Relaxed structures from a DFT study of the coincidence interface of RuAl(110) with O-terminated α-quartz SiO2(0001)

They can include metastable forms and reference structures, such as a clean host or a free molecule. Learned potentials proposed many of the starting structures, and made any amorphous part.

A slab (Al66O72Ru66Si30, net moment 2.4 μB), relaxed in r2SCAN with the first 38 atoms held:
234
Lattice="0 8.4365 0 -14.9137 0 0 0 0 36.8258" pbc="T T F"
Si -12.244 1.449 14.934
Si -7.204 1.387 14.897
Si -4.684 5.604 14.908
Si -9.737 5.685 14.911
Si -14.626 5.867 14.999
Si -2.287 1.564 15.058
O -5.94 1.934 15.746
O -3.353 5.96 15.762
O -13.342 0.715 15.886
O -10.944 1.733 15.853
O -10.786 4.905 15.89
O -13.32 6.007 15.931
O -8.534 6.11 15.922
O -8.107 0.611 16.036
O -5.749 5.01 15.981
O -1.005 1.626 16.064
O -3.445 1.168 16.169
O -0.766 5.388 16.19
Al -5.171 1.172 17.227
Al -14.395 1.254 17.246
Al -2.356 5.419 17.188
Ru -10.044 3.384 17.347
Ru -6.549 3.363 17.362
Ru -9.484 7.543 17.405
Ru -12.856 7.611 17.43
Al -11.093 0.989 17.492
Al -8.234 5.227 17.488
Al -14.128 5.356 17.529
Al -11.251 5.662 17.476
Ru -3.692 7.573 17.457
Ru -6.838 7.683 17.521
Al -8.305 1.555 17.564
Ru -3.743 3.349 17.645
Ru -0.801 3.389 17.559
Al -5.337 5.646 17.608
Al -2.236 1.227 17.658
Ru -12.723 3.238 17.733
Ru -0.822 7.485 17.65
O -1.356 6.988 6.249
O -8.908 2.721 6.335
O -13.861 2.835 6.265
O -3.94 2.793 6.266
O -11.41 6.944 6.345
O -6.425 6.979 6.339
O -14.81 1.978 7.251
O -4.86 2.011 7.339
O -2.314 6.216 7.294
O -9.783 1.902 7.416
O -12.31 6.096 7.38
O -7.326 6.191 7.423
Si -13.896 3.186 7.843
Si -3.903 3.237 7.82
Si -1.365 7.436 7.802
Si -8.886 3.173 7.887
Si -11.421 7.35 7.912
Si -6.388 7.436 7.89
O -2.021 0.364 8.294
O -4.531 4.604 8.333
O -12.156 0.228 8.436
O -7.046 0.356 8.397
O -14.598 4.501 8.406
O -9.606 4.497 8.403
O -12.678 2.798 8.826
O -7.617 2.884 8.847
O -2.668 2.875 8.79
O -0.154 7.072 8.804
O -10.175 7.025 8.886
O -5.14 7.103 8.859
Si -2.122 1.496 9.431
Si -12.162 1.427 9.512
Si -7.1 1.506 9.522
Si -9.631 5.642 9.533
Si -14.578 5.691 9.488
Si -4.608 5.714 9.495
O -10.675 1.658 10.091
O -0.683 1.804 10.102
O -13.097 5.894 10.097
O -5.648 1.748 10.195
O -8.161 5.867 10.161
O -3.163 5.985 10.171
O -3.143 0.976 10.576
O -5.64 5.189 10.626
O -13.165 1.051 10.735
O -8.154 1.052 10.663
O -10.641 5.188 10.718
O -0.663 5.328 10.71
Si -4.579 1.187 11.277
Si -14.641 1.339 11.324
Si -9.637 1.252 11.262
Si -7.098 5.386 11.287
Si -12.114 5.464 11.311
Si -2.137 5.509 11.33
O -2.603 4.084 11.927
O -5.072 8.216 11.891
O -0.329 0.003 11.995
O -7.544 3.988 11.962
O -10.069 8.301 11.962
O -12.641 4.139 12.059
O -9.652 2.458 12.337
O -7.028 6.535 12.419
O -12.095 6.673 12.379
O -4.417 2.254 12.484
O -14.614 2.489 12.461
O -2.111 6.607 12.526
Si -8.616 3.459 13.06
Si -3.533 3.456 13.085
Si -6.038 7.634 13.055
Si -11.105 7.74 13.069
Si -13.641 3.556 13.186
Si -1.214 7.784 13.173
O -11.972 0.526 13.643
O -6.901 0.408 13.662
O -4.506 4.581 13.677
O -9.374 4.741 13.661
O -14.523 4.74 13.847
O -2.159 0.432 13.912
O -7.922 2.686 14.278
O -2.597 2.95 14.316
O -5.18 6.996 14.251
O -10.322 7.053 14.29
O -0.22 7.22 14.313
O -12.829 2.853 14.383
Ru -12.731 1.349 19.399
Ru -0.735 1.236 19.543
Ru -9.74 1.26 19.524
Ru -6.722 1.253 19.451
Ru -3.818 1.288 19.533
Al -8.245 3.377 19.509
Ru -12.699 5.443 19.509
Ru -3.729 5.449 19.464
Ru -9.724 5.493 19.485
Ru -6.781 5.499 19.526
Ru -0.827 5.541 19.492
Al -11.219 7.584 19.502
Al -5.323 3.4 19.6
Al -2.233 3.357 19.643
Al -14.14 7.596 19.605
Al -8.258 7.601 19.607
Al -5.242 7.589 19.553
Al -2.344 7.635 19.633
Al -14.317 3.421 19.679
Al -11.104 3.402 19.662
Al -8.213 1.249 21.619
Al -11.239 1.277 21.634
Al -2.283 1.257 21.642
Ru -6.779 3.383 21.649
Al -14.217 5.489 21.639
Al -11.203 5.478 21.644
Al -8.257 5.504 21.647
Al -5.247 5.475 21.62
Ru -12.692 7.591 21.644
Al -14.183 1.267 21.657
Al -5.291 1.277 21.656
Ru -12.711 3.38 21.677
Ru -9.695 3.366 21.692
Ru -3.776 3.369 21.676
Ru -0.798 3.373 21.724
Al -2.29 5.492 21.659
Ru -9.747 7.602 21.66
Ru -6.738 7.588 21.678
Ru -3.792 7.596 21.679
Ru -0.778 7.594 21.668
Ru -12.717 1.245 23.771
Ru -9.723 1.281 23.759
Ru -6.757 1.265 23.771
Ru -3.772 1.265 23.76
Ru -0.787 1.264 23.76
Al -14.163 3.374 23.79
Al -11.238 3.375 23.775
Al -8.214 3.379 23.798
Al -5.294 3.372 23.758
Al -2.294 3.377 23.792
Ru -12.721 5.503 23.763
Ru -9.727 5.47 23.774
Ru -6.744 5.487 23.758
Ru -3.782 5.488 23.762
Ru -0.783 5.487 23.761
Al -14.216 7.593 23.777
Al -11.211 7.593 23.774
Al -8.264 7.592 23.786
Al -5.261 7.597 23.804
Al -2.267 7.591 23.779
Al -8.235 1.238 25.84
Al -11.221 1.267 25.786
Ru -3.823 3.376 25.845
Al -14.223 5.465 25.849
Al -11.232 5.484 25.787
Al -8.225 5.513 25.837
Al -14.229 1.284 25.85
Al -5.257 1.259 25.876
Al -2.272 1.256 25.856
Ru -0.755 3.376 25.861
Al -5.261 5.492 25.879
Al -2.274 5.494 25.856
Ru -6.756 7.595 25.9
Ru -3.733 7.594 25.89
Ru -12.63 3.374 25.999
Ru -9.685 3.377 25.985
Ru -6.809 3.375 25.956
Ru -12.771 7.594 25.991
Ru -9.826 7.591 25.991
Ru -0.735 7.593 25.951
Al -2.301 3.375 27.736
Ru -9.781 1.193 27.889
Ru -12.675 1.339 27.887
Al -5.249 3.374 27.938
Ru -12.676 5.412 27.889
Ru -9.781 5.558 27.885
Al -5.227 7.594 27.907
Ru -6.759 1.287 28.007
Ru -0.807 1.255 28.035
Al -14.323 3.375 27.997
Ru -6.759 5.463 28.007
Ru -0.805 5.495 28.033
Al -8.149 7.594 27.99
Al -2.246 7.593 28.006
Ru -3.733 1.269 28.075
Ru -3.733 5.481 28.078
Ru -10.964 3.376 28.232
Ru -8.393 3.376 28.191
Ru -14.085 7.594 28.199
Ru -11.497 7.593 28.234
Al -14.121 1.201 29.903
Al -5.27 1.246 29.883
Al -8.343 1.357 29.912
Al -8.344 5.39 29.91
Al -14.122 5.546 29.904
Al -5.273 5.499 29.882
Al -11.227 1.263 30.022
Al -2.223 1.976 29.971
Ru -12.745 3.374 29.969
Al -2.217 4.77 29.97
Al -11.227 5.486 30.021
Ru -9.697 7.593 29.964

A slab (Al66O72Ru66Si30), relaxed in r2SCAN with the first 38 atoms held:
234
Lattice="0 8.4365 0 -14.9137 0 0 0 0 35.8813" pbc="T T F"
Si -12.244 1.449 16.12
Si -7.204 1.387 16.083
Si -4.684 5.604 16.094
Si -9.737 5.685 16.097
Si -2.287 1.564 16.244
Si -14.626 5.867 16.184
O -5.94 1.934 16.932
O -3.353 5.96 16.948
O -10.944 1.733 17.038
O -13.342 0.715 17.072
O -10.786 4.905 17.075
O -13.32 6.007 17.116
O -8.534 6.11 17.108
O -8.107 0.611 17.222
O -1.005 1.626 17.25
O -5.749 5.01 17.166
O -3.445 1.168 17.354
O -0.766 5.388 17.376
Al -5.171 1.172 18.413
Al -14.395 1.254 18.431
Al -2.356 5.419 18.374
Ru -10.044 3.384 18.532
Ru -6.549 3.363 18.548
Ru -9.484 7.543 18.591
Ru -12.856 7.611 18.616
Ru -3.692 7.573 18.643
Al -11.093 0.989 18.677
Al -8.305 1.555 18.749
Ru -0.801 3.389 18.744
Al -8.234 5.227 18.673
Al -14.128 5.356 18.715
Al -11.251 5.662 18.661
Ru -6.838 7.683 18.706
Al -2.236 1.227 18.843
Ru -3.743 3.349 18.83
Al -5.337 5.646 18.794
Ru -0.822 7.485 18.836
Ru -12.723 3.238 18.918
Al -13.291 2.95 4.708
Al -10.474 5.127 6.075
Ru -9.474 7.621 6.232
Ru -12.086 3.341 6.523
Al -4.837 7 6.561
Al -7.975 0.991 6.789
Al -10.516 1.642 6.962
Al -13.279 5.508 7.182
Al -7.948 6.191 7.207
Al -13.822 1.544 7.286
Al -5.471 1.654 7.266
O -14.735 0.084 7.522
O -2.224 4.144 7.649
Al -0.952 5.294 7.591
O -7.824 4.548 7.745
O -10.477 0.07 7.841
O -4.759 0.094 7.848
O -4.482 2.869 7.833
O -8.925 2.181 7.88
O -6.338 6.71 7.896
O -12.428 6.825 7.924
O -1.718 6.775 8.035
O -12.763 4.252 8.334
O -14.664 2.456 8.518
Si -3.386 3.717 8.653
Si -0.829 7.964 8.653
Si -8.473 3.504 8.753
Si -11.424 7.633 8.839
Si -5.785 7.828 8.944
O -1.862 0.603 9.295
Si -13.808 3.519 9.314
O -4.22 4.972 9.305
O -6.895 0.472 9.405
O -9.68 4.217 9.577
O -12.264 0.321 9.682
O -14.862 4.699 9.786
O -10.426 6.765 9.812
O -7.409 2.953 9.863
O -2.794 2.946 9.961
O -0.027 7.336 9.971
O -5.061 7.249 10.225
Si -2.127 1.593 10.525
O -12.92 2.851 10.487
Si -7.081 1.578 10.632
Si -9.79 5.491 10.588
Si -4.553 5.762 10.66
Si -14.642 5.986 10.777
Si -12.321 1.402 10.882
O -8.294 5.814 11.172
O -13.116 5.955 11.293
O -10.81 1.614 11.378
O -5.687 1.712 11.405
O -0.757 1.888 11.35
O -5.75 5.118 11.536
O -3.23 5.989 11.528
O -3.174 0.939 11.591
O -8.254 1.086 11.61
O -10.717 5.101 11.848
O -0.674 5.7 12.048
O -13.294 0.865 12.057
Si -7.161 5.415 12.285
Si -4.53 1.187 12.417
Si -9.648 1.259 12.423
Si -12.149 5.464 12.492
Si -14.763 1.322 12.562
Si -2.158 5.578 12.645
O -7.555 4.06 13.082
O -4.99 8.25 13.118
O -0.528 0.004 13.188
O -2.478 4.084 13.155
O -9.985 8.305 13.174
O -12.705 4.16 13.254
O -6.999 6.621 13.356
O -9.574 2.466 13.483
O -4.325 2.286 13.586
O -12.032 6.673 13.551
O -14.656 2.461 13.708
O -2.241 6.577 13.912
Si -8.571 3.492 14.216
Si -6.045 7.64 14.181
Si -3.474 3.467 14.264
Si -11.063 7.751 14.252
Si -13.673 3.546 14.389
Si -1.286 7.764 14.427
O -6.918 0.392 14.837
O -11.939 0.534 14.825
O -9.356 4.745 14.844
O -4.467 4.573 14.862
O -14.551 4.732 15.047
O -2.226 0.408 15.148
O -7.861 2.705 15.419
O -5.264 6.937 15.393
O -2.572 2.952 15.51
O -10.307 7.059 15.485
O -0.207 7.232 15.504
O -12.826 2.854 15.567
Ru -12.731 1.342 20.588
Ru -6.719 1.256 20.638
Ru -0.735 1.24 20.731
Ru -9.74 1.265 20.71
Ru -3.816 1.289 20.726
Al -8.24 3.378 20.698
Ru -12.701 5.469 20.709
Ru -9.724 5.492 20.671
Ru -6.778 5.499 20.714
Ru -3.729 5.451 20.656
Ru -0.829 5.542 20.68
Al -11.217 7.587 20.687
Al -5.24 7.591 20.734
Al -11.124 3.41 20.841
Al -5.318 3.401 20.784
Al -2.234 3.358 20.825
Al -14.147 7.6 20.795
Al -8.254 7.603 20.788
Al -2.343 7.637 20.815
Al -14.299 3.428 20.853
Al -14.191 1.266 22.849
Al -11.238 1.279 22.816
Al -8.207 1.256 22.808
Al -2.283 1.264 22.836
Ru -6.761 3.386 22.841
Al -14.224 5.494 22.831
Al -11.202 5.481 22.83
Al -8.251 5.501 22.836
Al -5.242 5.48 22.813
Ru -12.693 7.595 22.831
Ru -9.738 7.605 22.838
Al -5.284 1.277 22.85
Ru -12.722 3.381 22.868
Ru -9.699 3.368 22.866
Ru -3.773 3.372 22.867
Ru -0.8 3.376 22.904
Al -2.291 5.491 22.853
Ru -6.731 7.59 22.857
Ru -3.79 7.598 22.865
Ru -0.791 7.597 22.857
Al -11.246 3.378 24.923
Al -8.201 3.381 24.948
Al -14.232 7.595 24.926
Al -11.187 7.596 24.917
Al -8.236 7.594 24.933
Ru -12.715 1.243 24.966
Ru -9.721 1.291 24.96
Ru -6.748 1.279 24.974
Ru -3.767 1.267 24.971
Ru -0.799 1.258 24.972
Al -14.207 3.376 24.963
Al -5.255 3.373 24.963
Al -2.297 3.379 24.999
Ru -12.719 5.51 24.961
Ru -9.724 5.465 24.973
Ru -6.734 5.477 24.962
Ru -3.779 5.489 24.973
Ru -0.794 5.497 24.972
Al -5.258 7.6 24.989
Al -2.29 7.592 24.966
Al -8.24 1.236 27.04
Al -14.215 1.302 27.039
Al -11.218 1.268 27.009
Al -14.209 5.454 27.038
Al -11.229 5.488 27.009
Al -8.228 5.52 27.037
Al -5.254 1.265 27.09
Al -2.281 1.272 27.093
Ru -12.655 3.376 27.106
Ru -9.729 3.381 27.116
Ru -6.818 3.376 27.127
Ru -3.799 3.378 27.086
Ru -0.776 3.379 27.07
Al -5.259 5.492 27.093
Al -2.283 5.484 27.091
Ru -12.717 7.598 27.103
Ru -9.787 7.594 27.099
Ru -6.763 7.598 27.063
Ru -3.742 7.596 27.082
Ru -0.712 7.595 27.123
Ru -9.784 1.16 29.11
Ru -0.706 1.212 29.147
Ru -6.83 1.322 29.144
Ru -12.663 1.379 29.111
Ru -12.665 5.378 29.114
Ru -6.829 5.432 29.147
Ru -0.705 5.542 29.144
Ru -9.784 5.594 29.103
Ru -3.767 1.267 29.187
Al -14.243 3.377 29.184
Ru -11.11 3.378 29.202
Ru -8.368 3.378 29.203
Al -5.278 3.377 29.216
Al -2.257 3.378 29.154
Ru -3.769 5.487 29.187
Ru -14.07 7.597 29.191
Ru -11.336 7.596 29.189
Al -8.209 7.595 29.181
Al -5.28 7.596 29.151
Al -2.259 7.595 29.209

A slab (Al66O72Ru66Si30, net moment 2.9 μB), relaxed in r2SCAN with the first 38 atoms held:
234
Lattice="0 8.4365 0 -14.9137 0 0 0 0 35.8813" pbc="T T F"
Si -12.244 1.449 16.12
Si -7.204 1.387 16.083
Si -4.684 5.604 16.094
Si -9.737 5.685 16.097
Si -2.287 1.564 16.244
Si -14.626 5.867 16.184
O -5.94 1.934 16.932
O -3.353 5.96 16.948
O -10.944 1.733 17.038
O -13.342 0.715 17.072
O -10.786 4.905 17.075
O -13.32 6.007 17.116
O -8.534 6.11 17.108
O -8.107 0.611 17.222
O -1.005 1.626 17.25
O -5.749 5.01 17.166
O -3.445 1.168 17.354
O -0.766 5.388 17.376
Al -5.171 1.172 18.413
Al -14.395 1.254 18.431
Al -2.356 5.419 18.374
Ru -10.044 3.384 18.532
Ru -6.549 3.363 18.548
Ru -9.484 7.543 18.591
Ru -12.856 7.611 18.616
Ru -3.692 7.573 18.643
Al -11.093 0.989 18.677
Al -8.305 1.555 18.749
Ru -0.801 3.389 18.744
Al -8.234 5.227 18.673
Al -14.128 5.356 18.715
Al -11.251 5.662 18.661
Ru -6.838 7.683 18.706
Al -2.236 1.227 18.843
Ru -3.743 3.349 18.83
Al -5.337 5.646 18.794
Ru -0.822 7.485 18.836
Ru -12.723 3.238 18.918
Al -13.254 3.066 4.707
Al -10.404 5.145 6.092
Ru -9.489 7.56 6.264
Ru -12.045 3.359 6.54
Al -4.738 7.024 6.587
Al -7.945 0.927 6.78
Al -10.497 1.655 7.017
Al -13.263 5.522 7.192
Al -7.871 6.183 7.159
Al -13.796 1.568 7.286
Al -5.448 1.652 7.259
O -14.722 0.116 7.524
Al -0.926 5.289 7.635
O -2.211 4.154 7.668
O -7.769 4.535 7.709
O -4.478 2.886 7.826
O -10.515 0.104 7.886
O -4.719 0.115 7.887
O -8.889 2.172 7.862
O -6.28 6.711 7.885
O -1.686 6.786 8.044
O -12.46 6.851 7.953
O -12.723 4.271 8.347
O -14.65 2.496 8.497
Si -8.434 3.508 8.724
Si -3.385 3.725 8.657
Si -0.81 7.986 8.655
Si -11.449 7.652 8.868
Si -5.767 7.832 8.949
O -1.849 0.623 9.291
Si -13.791 3.545 9.308
O -4.212 4.982 9.312
O -6.896 0.461 9.404
O -9.645 4.239 9.534
O -12.302 0.328 9.718
O -14.856 4.735 9.752
O -10.456 6.772 9.836
O -7.391 2.953 9.852
O -2.802 2.952 9.97
O -0.017 7.366 9.984
O -5.066 7.251 10.243
Si -2.129 1.6 10.528
O -12.938 2.868 10.499
Si -7.08 1.574 10.623
Si -9.792 5.489 10.572
Si -4.56 5.763 10.669
Si -14.641 6.006 10.773
Si -12.334 1.421 10.903
O -8.306 5.819 11.179
O -13.12 5.951 11.297
O -10.817 1.635 11.382
O -5.69 1.704 11.406
O -0.762 1.896 11.358
O -5.761 5.111 11.532
O -3.175 0.935 11.588
O -8.262 1.098 11.6
O -3.247 5.992 11.552
O -10.724 5.062 11.821
O -0.684 5.698 12.03
O -13.294 0.895 12.091
Si -7.169 5.416 12.285
Si -4.531 1.184 12.416
Si -9.652 1.266 12.419
Si -12.143 5.449 12.484
Si -14.775 1.333 12.576
Si -2.16 5.575 12.647
O -7.557 4.061 13.085
O -4.985 8.25 13.125
O -0.533 0.006 13.19
O -2.471 4.08 13.157
O -9.988 8.311 13.167
O -12.709 4.151 13.252
O -6.999 6.622 13.356
O -9.575 2.464 13.489
O -12.011 6.658 13.542
O -4.323 2.287 13.582
O -14.677 2.467 13.727
O -2.23 6.568 13.92
Si -8.572 3.491 14.218
Si -6.046 7.639 14.182
Si -11.059 7.749 14.248
Si -3.474 3.466 14.263
Si -13.676 3.546 14.391
Si -1.285 7.763 14.432
O -6.919 0.392 14.838
O -11.941 0.526 14.828
O -9.358 4.744 14.846
O -4.465 4.574 14.861
O -14.549 4.737 15.045
O -2.228 0.405 15.151
O -7.861 2.707 15.423
O -5.267 6.937 15.396
O -2.574 2.951 15.512
O -10.302 7.061 15.483
O -0.203 7.237 15.509
O -12.828 2.854 15.569
Ru -12.732 1.347 20.586
Ru -6.721 1.254 20.639
Ru -0.737 1.236 20.732
Ru -9.74 1.262 20.71
Ru -3.817 1.287 20.723
Al -8.24 3.377 20.7
Ru -12.7 5.445 20.696
Ru -3.73 5.449 20.654
Ru -9.724 5.49 20.671
Ru -6.779 5.497 20.713
Ru -0.828 5.54 20.681
Al -11.217 7.583 20.686
Al -5.241 7.589 20.732
Al -11.108 3.402 20.848
Al -5.321 3.399 20.786
Al -2.236 3.356 20.825
Al -14.145 7.595 20.793
Al -8.256 7.6 20.791
Al -2.342 7.634 20.818
Al -14.319 3.42 20.866
Al -11.238 1.277 22.819
Al -8.208 1.25 22.807
Al -5.286 1.278 22.846
Al -2.285 1.258 22.832
Ru -6.768 3.384 22.846
Al -14.224 5.49 22.831
Al -11.202 5.477 22.829
Al -8.253 5.502 22.836
Al -5.243 5.475 22.809
Al -2.292 5.493 22.849
Ru -12.693 7.591 22.829
Ru -9.744 7.602 22.842
Al -14.192 1.265 22.852
Ru -12.719 3.38 22.866
Ru -9.695 3.366 22.876
Ru -3.771 3.37 22.865
Ru -0.808 3.373 22.91
Ru -6.73 7.587 22.856
Ru -3.796 7.596 22.863
Ru -0.785 7.595 22.861
Al -11.236 3.374 24.941
Al -14.211 7.593 24.945
Al -11.206 7.593 24.936
Al -8.234 7.591 24.93
Ru -12.715 1.248 24.965
Ru -0.801 1.25 24.969
Ru -9.723 1.28 24.956
Ru -6.748 1.28 24.971
Ru -3.769 1.264 24.963
Al -14.208 3.373 24.958
Al -8.218 3.378 24.972
Al -5.25 3.37 24.955
Al -2.297 3.376 25.003
Ru -12.719 5.498 24.958
Ru -9.727 5.47 24.97
Ru -6.734 5.47 24.96
Ru -3.78 5.486 24.965
Ru -0.796 5.498 24.969
Al -5.262 7.597 24.99
Al -2.298 7.589 24.955
Al -8.238 1.243 27.029
Al -14.218 1.288 27.026
Al -11.218 1.265 27.006
Al -14.212 5.462 27.026
Al -11.229 5.485 27.007
Al -8.226 5.506 27.026
Al -5.248 1.255 27.082
Al -2.29 1.276 27.083
Ru -12.669 3.373 27.102
Ru -6.791 3.373 27.116
Ru -3.801 3.376 27.082
Ru -0.772 3.376 27.072
Al -5.253 5.495 27.084
Al -2.292 5.475 27.082
Ru -9.776 7.591 27.095
Ru -6.769 7.595 27.065
Ru -3.741 7.593 27.077
Ru -0.741 7.592 27.109
Ru -9.737 3.377 27.171
Ru -12.712 7.595 27.16
Ru -9.756 1.222 29.095
Ru -0.726 1.236 29.144
Ru -12.694 1.311 29.094
Ru -6.811 1.292 29.143
Al -2.276 3.375 29.148
Ru -12.695 5.439 29.098
Ru -9.756 5.526 29.089
Ru -6.81 5.456 29.146
Ru -0.725 5.511 29.142
Al -5.263 7.593 29.144
Ru -3.767 1.264 29.192
Al -14.211 3.374 29.187
Ru -11.229 3.375 29.239
Ru -8.245 3.375 29.233
Al -5.274 3.373 29.221
Ru -3.769 5.484 29.192
Ru -14.198 7.594 29.222
Ru -11.222 7.593 29.227
Al -8.242 7.592 29.184
Al -2.263 7.591 29.211

A slab (Al60O72Ru60Si30), relaxed in r2SCAN with the first 38 atoms held:
222
Lattice="0 8.4365 0 -14.9137 0 0 0 0 34.5522" pbc="T T F"
Si -12.149 1.539 14.993
Si -7.109 1.477 14.956
Si -4.589 5.694 14.967
Si -9.641 5.776 14.97
Si -2.191 1.655 15.118
Si -14.53 5.958 15.058
O -5.841 2.028 15.809
O -3.254 6.054 15.824
O -13.243 0.809 15.949
O -10.845 1.828 15.915
O -10.687 5 15.953
O -5.65 5.105 16.044
O -13.221 6.102 15.994
O -8.434 6.205 15.985
O -8.007 0.706 16.1
O -0.905 1.721 16.128
O -3.344 1.264 16.233
O -0.665 5.483 16.255
Al -5.066 1.272 17.296
Al -14.29 1.354 17.314
Al -2.251 5.518 17.257
Ru -9.938 3.484 17.416
Ru -6.443 3.464 17.432
Al -11.145 5.762 17.545
Ru -9.379 7.643 17.475
Ru -12.75 7.712 17.5
Ru -3.586 7.674 17.527
Al -10.987 1.09 17.561
Al -8.198 1.656 17.634
Ru -0.695 3.49 17.629
Al -8.128 5.328 17.558
Al -14.022 5.457 17.599
Ru -6.731 7.784 17.591
Al -2.129 1.329 17.728
Ru -3.637 3.451 17.715
Al -5.23 5.747 17.679
Ru -0.716 7.587 17.721
Ru -12.616 3.34 17.804
O -7.846 3.847 6.201
O -3.774 2.938 6.346
O -13.514 3.192 6.396
O -1.289 7.028 6.395
O -10.517 7.882 6.411
O -8.823 2.672 6.542
O -6.459 6.864 6.527
O -4.729 2.147 7.379
O -2.303 6.358 7.455
O -11.966 5.111 7.613
O -12.489 6.42 7.618
Si -8.32 3.664 7.742
Si -13.182 3.898 7.741
O -7.269 6.188 7.74
Si -11.229 7.581 7.763
Si -3.8 3.376 7.9
Si -1.305 7.555 7.924
Si -6.343 7.506 8.008
O -1.879 0.561 8.3
O -6.972 0.466 8.431
O -4.464 4.729 8.413
O -12.113 0.333 8.458
O -9.395 4.541 8.515
O -14.42 4.651 8.51
O -12.495 2.952 8.894
O -7.336 3.039 8.861
O -2.607 3.012 8.922
O -5.053 7.242 8.945
O -10.214 7.051 8.956
O -0.147 7.214 8.984
Si -12.081 1.536 9.508
Si -6.973 1.632 9.549
Si -2.022 1.623 9.501
Si -9.602 5.722 9.592
Si -14.497 5.814 9.594
Si -4.546 5.836 9.574
O -10.58 1.679 10.119
O -0.612 1.922 10.209
O -5.525 1.8 10.256
O -8.161 6.011 10.309
O -13.08 6.067 10.319
O -3.121 6.099 10.29
O -3.031 1.026 10.631
O -8.044 1.222 10.691
O -5.608 5.319 10.682
O -13.066 1.19 10.778
O -10.595 5.197 10.768
O -0.612 5.387 10.783
Si -4.461 1.245 11.332
Si -9.54 1.352 11.283
Si -14.53 1.44 11.377
Si -7.057 5.5 11.363
Si -12.026 5.551 11.406
Si -2.064 5.602 11.405
O -7.451 4.085 12.047
O -2.531 4.179 12.016
O -4.96 8.281 11.969
O -0.207 0.093 12.069
O -9.905 8.408 12.058
O -12.541 4.226 12.178
O -9.57 2.548 12.385
O -6.943 6.618 12.533
O -11.913 6.728 12.513
O -4.307 2.309 12.556
O -14.52 2.553 12.568
O -2.012 6.695 12.618
Si -8.538 3.539 13.111
Si -5.936 7.717 13.123
Si -10.953 7.843 13.14
Si -3.454 3.532 13.152
Si -1.103 7.878 13.227
Si -13.555 3.634 13.265
O -6.786 0.502 13.736
O -11.849 0.618 13.718
O -9.291 4.821 13.737
O -4.434 4.65 13.759
O -14.446 4.813 13.938
O -2.051 0.522 13.987
O -5.083 7.095 14.341
O -7.851 2.77 14.354
O -2.526 3.049 14.409
O -10.187 7.179 14.402
O -0.127 7.319 14.401
O -12.753 2.948 14.493
Ru -12.624 1.442 19.477
Ru -6.616 1.354 19.524
Ru -3.622 5.549 19.539
Ru -0.626 1.34 19.618
Ru -9.635 1.365 19.596
Ru -3.709 1.393 19.607
Al -8.135 3.479 19.575
Ru -12.594 5.565 19.595
Ru -9.619 5.593 19.557
Ru -6.674 5.602 19.6
Ru -0.718 5.642 19.567
Al -11.112 7.687 19.566
Al -5.13 7.692 19.616
Al -14.188 3.526 19.736
Al -11.018 3.509 19.722
Al -5.217 3.501 19.67
Al -2.126 3.459 19.709
Al -14.039 7.699 19.677
Al -8.154 7.703 19.672
Al -2.233 7.736 19.7
Al -14.071 1.367 21.731
Al -11.134 1.383 21.701
Al -8.109 1.353 21.69
Al -5.183 1.379 21.728
Al -2.174 1.365 21.715
Ru -6.67 3.488 21.731
Ru -3.668 3.474 21.749
Al -14.108 5.597 21.714
Al -11.095 5.579 21.715
Al -8.156 5.606 21.72
Al -5.139 5.58 21.693
Al -2.179 5.593 21.731
Ru -12.581 7.694 21.717
Ru -9.646 7.707 21.725
Ru -6.632 7.69 21.735
Ru -3.682 7.7 21.746
Ru -0.673 7.7 21.749
Ru -12.607 3.485 21.757
Ru -9.591 3.468 21.752
Ru -0.685 3.477 21.785
Ru -12.601 1.367 23.841
Ru -9.621 1.37 23.835
Ru -6.655 1.37 23.846
Ru -3.662 1.369 23.84
Ru -0.68 1.368 23.843
Al -11.112 3.478 23.85
Al -5.161 3.475 23.846
Ru -12.606 5.587 23.836
Ru -9.626 5.588 23.849
Ru -6.639 5.589 23.834
Ru -3.672 5.59 23.843
Ru -0.676 5.588 23.844
Al -14.088 7.696 23.842
Al -11.115 7.696 23.849
Al -8.139 7.694 23.833
Al -2.173 7.694 23.849
Al -14.09 3.477 23.866
Al -8.129 3.482 23.866
Al -2.183 3.48 23.867
Al -5.16 7.701 23.855
Al -14.1 1.37 25.948
Al -11.112 1.368 25.949
Al -5.152 1.369 25.949
Ru -12.604 3.477 25.949
Ru -9.628 3.482 25.947
Ru -6.641 3.477 25.947
Ru -3.667 3.48 25.948
Ru -0.678 3.481 25.948
Al -14.093 5.588 25.949
Al -11.124 5.59 25.949
Al -8.128 5.587 25.947
Al -2.173 5.589 25.949
Ru -12.608 7.699 25.94
Ru -9.623 7.695 25.939
Ru -6.649 7.699 25.94
Ru -3.662 7.698 25.943
Ru -0.677 7.696 25.941
Al -8.141 1.371 25.953
Al -2.17 1.371 25.951
Al -5.157 5.59 25.953
Ru -12.609 1.37 28.045
Ru -9.627 1.369 28.047
Ru -6.644 1.37 28.043
Ru -3.662 1.368 28.046
Ru -0.677 1.369 28.046
Al -14.099 3.479 28.032
Al -11.117 3.478 28.035
Al -8.135 3.478 28.032
Al -5.153 3.48 28.036
Al -2.171 3.478 28.032
Ru -9.626 5.588 28.038
Ru -6.646 5.589 28.048
Ru -3.659 5.588 28.047
Ru -0.678 5.587 28.042
Al -14.099 7.697 28.027
Al -11.118 7.697 28.026
Al -8.136 7.698 28.029
Al -5.154 7.696 28.027
Al -2.169 7.697 28.027
Ru -12.608 5.588 28.05
